Relaxed crystal structures

Ba2Cu2Se (R-3m), relaxed in r2SCAN:
{"group": "R-3m", "cell": {"a": 4.483, "c": 25.341}, "sites": [["Se", "3a", 0, 0, 0], ["Ba", "6c", 0, 0, 0.4124], ["Cu", "6c", 0, 0, 0.1675]]}

Ac2Cu2Se (R-3m), relaxed in r2SCAN:
{"group": "R-3m", "cell": {"a": 4.319, "c": 24.927}, "sites": [["Se", "3a", 0, 0, 0], ["Ac", "6c", 0, 0, 0.4163], ["Cu", "6c", 0, 0, 0.1672]]}

Ba2CuSe (Cmcm), relaxed in r2SCAN:
{"group": "Cmcm", "cell": {"a": 4.638, "b": 26.959, "c": 4.602}, "sites": [["Ba", "4c", 0, 0.0654, 0.25], ["Ba", "4c", 0, 0.3098, 0.25], ["Cu", "4c", 0, 0.4819, 0.25], ["Se", "4c", 0, 0.1882, 0.25]]}

Ac2CuSe (Cmcm), relaxed in r2SCAN:
{"group": "Cmcm", "cell": {"a": 4.385, "b": 25.42, "c": 4.424}, "sites": [["Ac", "4c", 0, 0.0658, 0.25], ["Ac", "4c", 0, 0.3172, 0.25], ["Cu", "4c", 0, 0.4701, 0.25], ["Se", "4c", 0, 0.1932, 0.25]]}

Th2Cu2Se (R-3m), relaxed in r2SCAN:
{"group": "R-3m", "cell": {"a": 4.233, "c": 22.07}, "sites": [["Se", "3a", 0, 0, 0], ["Th", "6c", 0, 0, 0.4179], ["Cu", "6c", 0, 0, 0.1679]]}

Ba2CuSe (P3m1), relaxed in r2SCAN:
{"group": "P3m1", "cell": {"a": 4.574, "c": 16.202}, "sites": [["Cu", "1b", "1/3", "2/3", -0.0025], ["Cu", "1c", "2/3", "1/3", 0], ["Ba", "1a", 0, 0, 0.1351], ["Se", "1b", "1/3", "2/3", 0.2595], ["Ba", "1c", "2/3", "1/3", 0.3766], ["Se", "1a", 0, 0, 0.5035], ["Ba", "1b", "1/3", "2/3", 0.6194], ["Ba", "1a", 0, 0, 0.8787]]}

Ra2CuSe (P3m1), relaxed in r2SCAN:
{"group": "P3m1", "cell": {"a": 4.683, "c": 16.826}, "sites": [["Cu", "1b", "1/3", "2/3", -0.0025], ["Cu", "1c", "2/3", "1/3", -0.0006], ["Ra", "1a", 0, 0, 0.1334], ["Se", "1b", "1/3", "2/3", 0.2592], ["Ra", "1c", "2/3", "1/3", 0.376], ["Se", "1a", 0, 0, 0.5027], ["Ra", "1b", "1/3", "2/3", 0.6201], ["Ra", "1a", 0, 0, 0.8786]]}

Sr2CuSe (P3m1), relaxed in r2SCAN:
{"group": "P3m1", "cell": {"a": 4.341, "c": 15.271}, "sites": [["Cu", "1b", "1/3", "2/3", -0.0063], ["Cu", "1c", "2/3", "1/3", -0.0025], ["Sr", "1a", 0, 0, 0.1349], ["Se", "1b", "1/3", "2/3", 0.2605], ["Sr", "1c", "2/3", "1/3", 0.3774], ["Se", "1a", 0, 0, 0.5027], ["Sr", "1b", "1/3", "2/3", 0.6211], ["Sr", "1a", 0, 0, 0.8682]]}

Ac3Cu2Se2 (R-3m), relaxed in r2SCAN:
{"group": "R-3m", "cell": {"a": 4.37, "c": 36.015}, "sites": [["Ac", "3a", 0, 0, 0], ["Ac", "6c", 0, 0, 0.4438], ["Se", "6c", 0, 0, 0.2816], ["Cu", "6c", 0, 0, 0.1665]]}
